Relaxed structures from a DFT study of a free-standing (010) film of 6 cation layers cut from polar orthorhombic (Pca21) ZrO2; polar axis c, with 2 × (O replaced by NH) on each face per 27 Å² cell

They can include metastable forms, forms that only their symmetry keeps from distorting, and reference structures, such as a clean host or a free molecule. Many lattices were held, and may come from another functional. Learned potentials proposed many of the starting structures, and made any amorphous part.

A film (4 H, 4 N, 20 O and 12 Zr atoms), relaxed in r2SCAN+rVV10:
40
Lattice="5.0847 0 0 0 5.2732 0 0 0 30.6" pbc="T T F"
H 3.024 1.089 7.013
H 1.558 1.842 7.141
N 2.347 1.476 7.661
O 4.868 1.144 8.084
Zr 1.165 0.27 9.241
Zr 3.731 2.339 9.23
O 2.493 4.002 9.887
O 5.038 3.875 9.97
N 2.461 1.31 10.459
O 5.009 1.322 10.616
Zr 1.236 2.811 11.443
Zr 3.714 5.088 11.422
O 3.126 3.314 12.375
O 0.602 4.626 12.366
O 3.145 0.673 13.184
O 0.604 1.991 13.199
Zr 1.226 0.178 14.126
Zr 3.775 2.466 14.142
O 5.041 3.897 15.087
O 2.498 4.028 15.083
O 5.041 1.26 15.522
O 2.499 1.391 15.518
Zr 1.233 2.822 16.463
Zr 3.768 5.109 16.479
O 3.146 3.297 17.406
O 0.603 4.616 17.421
O 3.144 0.663 18.239
O 0.583 1.975 18.23
Zr 1.171 0.203 19.183
Zr 3.777 2.477 19.163
O 2.465 3.967 19.989
N 5.003 3.981 20.146
O 2.494 1.415 20.635
O 5.034 1.29 20.718
Zr 1.188 2.953 21.375
Zr 3.706 5.02 21.363
O 2.326 4.146 22.521
N 4.889 3.822 22.945
H 4.103 3.458 23.47
H 0.486 4.211 23.587

A film (4 H, 4 N, 20 O and 12 Zr atoms), relaxed in r2SCAN+rVV10:
40
Lattice="5.0847 0 0 0 5.2732 0 0 0 30.8" pbc="T T F"
H 3.039 1.057 7.021
H 1.568 1.805 7.126
N 2.351 1.443 7.658
O 4.874 1.144 8.08
Zr 1.161 0.258 9.241
Zr 3.727 2.326 9.228
O 2.49 3.99 9.886
O 5.033 3.864 9.971
N 2.456 1.299 10.458
O 5.002 1.31 10.613
Zr 1.229 2.8 11.443
Zr 3.709 5.077 11.423
O 3.112 3.307 12.38
O 0.589 4.611 12.374
O 3.133 0.661 13.183
O 0.595 1.975 13.192
Zr 1.229 0.167 14.129
Zr 3.772 2.456 14.14
O 5.039 3.87 15.097
O 2.502 4.027 15.115
O 5.037 1.233 15.506
O 2.501 1.405 15.519
Zr 1.212 2.813 16.477
Zr 3.77 5.11 16.491
O 3.002 3.346 17.532
O 0.522 4.562 17.468
O 3.078 0.647 18.198
O 0.486 1.891 18.178
Zr 1.221 0.204 19.218
Zr 3.806 2.479 19.168
O 5.005 3.963 20.072
O 2.461 1.552 20.377
O 2.421 4.127 20.577
N 5.046 1.284 20.743
Zr 1.097 2.765 21.517
Zr 3.819 5.23 21.598
O 4.946 3.961 22.679
N 2.526 1.417 22.99
H 3.19 2.056 23.438
H 2.042 0.985 23.779

A film (4 H, 4 N, 20 O and 12 Zr atoms), relaxed in r2SCAN+rVV10:
40
Lattice="5.0847 0 0 0 5.2732 0 0 0 30.5" pbc="T T F"
H 2.978 1.172 6.981
H 1.547 1.966 7.133
N 2.324 1.569 7.646
O 4.848 1.202 7.931
Zr 1.08 0.327 9.154
Zr 3.791 2.383 9.164
O 5.037 3.93 9.82
O 2.483 4.057 9.886
O 2.459 1.346 10.389
N 5.01 1.356 10.511
Zr 1.198 2.845 11.377
Zr 3.735 5.115 11.351
O 3.134 3.291 12.295
O 0.551 4.596 12.314
O 3.101 0.675 13.087
O 0.607 1.989 13.149
Zr 1.211 0.182 14.068
Zr 3.762 2.469 14.061
O 5.026 3.892 15.023
O 2.486 4.025 15.012
O 2.488 1.383 15.445
O 5.025 1.251 15.456
Zr 1.22 2.814 16.393
Zr 3.755 5.102 16.413
O 3.13 3.289 17.338
O 0.59 4.608 17.354
O 3.13 0.656 18.173
O 0.569 1.967 18.16
Zr 1.158 0.196 19.116
Zr 3.764 2.471 19.095
O 2.452 3.959 19.922
N 4.99 3.973 20.078
O 2.48 1.408 20.568
O 5.021 1.282 20.65
Zr 1.174 2.945 21.308
Zr 3.693 5.013 21.296
O 2.312 4.139 22.454
N 4.875 3.814 22.877
H 4.09 3.451 23.404
H 0.473 4.203 23.519
